Relaxed crystal structures

KBa2NbO5 (I4/mcm), relaxed in r2SCAN:
{"group": "I4/mcm", "cell": {"a": 7.384, "c": 12.293}, "sites": [["K", "4a", 0, 0, 0.25], ["Ba", "8h", 0.1887, 0.6887, 0], ["Nb", "4b", 0, 0.5, 0.25], ["O", "4c", 0, 0, 0], ["O", "16l", 0.1374, 0.6374, 0.6553]]}

Ba5Nb2O10 (C2), relaxed in r2SCAN:
{"group": "C2", "cell": {"a": 10.316, "b": 6.009, "c": 9.663, "beta": 110.53}, "sites": [["Ba", "2a", 0, 0, 0], ["Ba", "4c", 0.0889, 0.4985, 0.7593], ["Ba", "4c", 0.1495, 0.0289, 0.4598], ["Nb", "4c", 0.2129, 0.4989, 0.1451], ["O", "2a", 0, 0.4944, 0], ["O", "2b", 0, 0.354, 0.5], ["O", "4c", 0.0954, 0.9636, 0.7419], ["O", "4c", 0.1684, 0.2449, 0.2445], ["O", "4c", 0.1752, 0.7092, 0.2702], ["O", "4c", 0.2475, 0.2326, 0.9879]]}

Ba6Nb2O11 (Cm), relaxed in r2SCAN:
{"group": "Cm", "cell": {"a": 8.73, "b": 9.218, "c": 8.487, "beta": 90.54}, "sites": [["Ba", "2a", 0, 0, 0], ["Ba", "2a", 0.3982, 0, 0.4751], ["Ba", "4b", 0.1623, 0.282, 0.2294], ["Ba", "4b", 0.2316, 0.282, 0.7552], ["Nb", "2a", 0.469, 0, 0.9498], ["Nb", "2a", 0.9278, 0, 0.4631], ["O", "2a", 0.104, 0, 0.3272], ["O", "2a", 0.2637, 0, 0.866], ["O", "2a", 0.4454, 0, 0.1765], ["O", "2a", 0.5512, 0, 0.7298], ["O", "2a", 0.7131, 0, 0.0006], ["O", "2a", 0.7137, 0, 0.4091], ["O", "2a", 0.95, 0, 0.682], ["O", "4b", 0.4181, 0.2847, 0.4334], ["O", "4b", 0.4838, 0.2205, 0.95]]}

Ba5Nb2O10 (Pm), relaxed in r2SCAN:
{"group": "Pm", "cell": {"a": 6.045, "b": 9.196, "c": 6.057, "beta": 119.73}, "sites": [["Ba", "1a", 0, 0, 0], ["Ba", "1a", 0.3166, 0, 0.6518], ["Ba", "1b", 0.0566, 0.5, 0.9765], ["Ba", "2c", 0.7208, 0.2735, 0.3114], ["Nb", "2c", 0.386, 0.3428, 0.6446], ["O", "1a", 0.8366, 0, 0.3128], ["O", "1b", 0.0939, 0.5, 0.4608], ["O", "1b", 0.5077, 0.5, 0.9374], ["O", "1b", 0.5653, 0.5, 0.5327], ["O", "2c", 0.1917, 0.2485, 0.7741], ["O", "2c", 0.2647, 0.2313, 0.3401], ["O", "2c", 0.6862, 0.2293, 0.8301]]}

CsBa2NbO5 (I4/mcm), relaxed in r2SCAN:
{"group": "I4/mcm", "cell": {"a": 7.61, "c": 12.3}, "sites": [["Cs", "4a", 0, 0, 0.25], ["Ba", "8h", 0.1944, 0.6944, 0], ["Nb", "4b", 0, 0.5, 0.25], ["O", "4c", 0, 0, 0], ["O", "16l", 0.1321, 0.6321, 0.6537]]}

Ba5Nb2O10 (C2), relaxed in BEEF-vdW:
{"group": "C2", "cell": {"a": 10.493, "b": 6.157, "c": 9.801, "beta": 110.91}, "sites": [["Ba", "2a", 0, 0, 0], ["Ba", "4c", 0.0931, 0.4985, 0.7613], ["Ba", "4c", 0.1447, 0.0345, 0.4525], ["Nb", "4c", 0.2094, 0.4979, 0.1515], ["O", "2a", 0, 0.4896, 0], ["O", "2b", 0, 0.3508, 0.5], ["O", "4c", 0.1015, 0.9474, 0.7352], ["O", "4c", 0.1613, 0.2294, 0.233], ["O", "4c", 0.1722, 0.6928, 0.2793], ["O", "4c", 0.2503, 0.2117, 0.9789]]}

Ba5Nb2O10 (P1), relaxed in r2SCAN:
{"group": "P1", "cell": {"a": 6.176, "b": 6.299, "c": 10.723, "alpha": 89.93, "beta": 73.29, "gamma": 119.77}, "sites": [["Nb", "1a", 0, 0, 0], ["Nb", "1a", 0.9903, 0.5296, 0.4867], ["Ba", "1a", 0.2993, 0.6496, 0.0492], ["Ba", "1a", 0.7348, 0.3616, 0.9044], ["Ba", "1a", 0.4905, 0.2666, 0.2656], ["Ba", "1a", 0.7669, 0.9121, 0.3271], ["Ba", "1a", 0.2071, 0.138, 0.6802], ["O", "1a", 0.6976, 0.6806, 0.125], ["O", "1a", 0.2012, 0.027, 0.1289], ["O", "1a", 0.8389, 0.1858, 0.1172], ["O", "1a", 0.2957, 0.3219, 0.8892], ["O", "1a", 0.7873, 0.9704, 0.8893], ["O", "1a", 0.1401, 0.8259, 0.8868], ["O", "1a", 0.1073, 0.3823, 0.3569], ["O", "1a", 0.6808, 0.4977, 0.4728], ["O", "1a", 0.2493, 0.865, 0.4638], ["O", "1a", 0.9245, 0.3638, 0.6459]]}

Ba5Nb2O10 (C2221), relaxed in r2SCAN:
{"group": "C222_1", "cell": {"a": 6.102, "b": 10.539, "c": 18.201}, "sites": [["Ba", "4b", 0, 0.6536, 0.25], ["Ba", "8c", 0.0008, -0.0075, 0.135], ["Ba", "8c", 0.9633, 0.3405, 0.9772], ["Nb", "8c", 0.0054, 0.3246, 0.1693], ["O", "4a", 0.1362, 0, 0], ["O", "4b", 0, 0.1799, 0.25], ["O", "8c", 0.214, 0.4013, 0.2604], ["O", "8c", 0.0473, 0.4787, 0.1163], ["O", "8c", 0.2732, 0.2505, 0.1323], ["O", "8c", 0.8047, 0.2418, 0.1073]]}
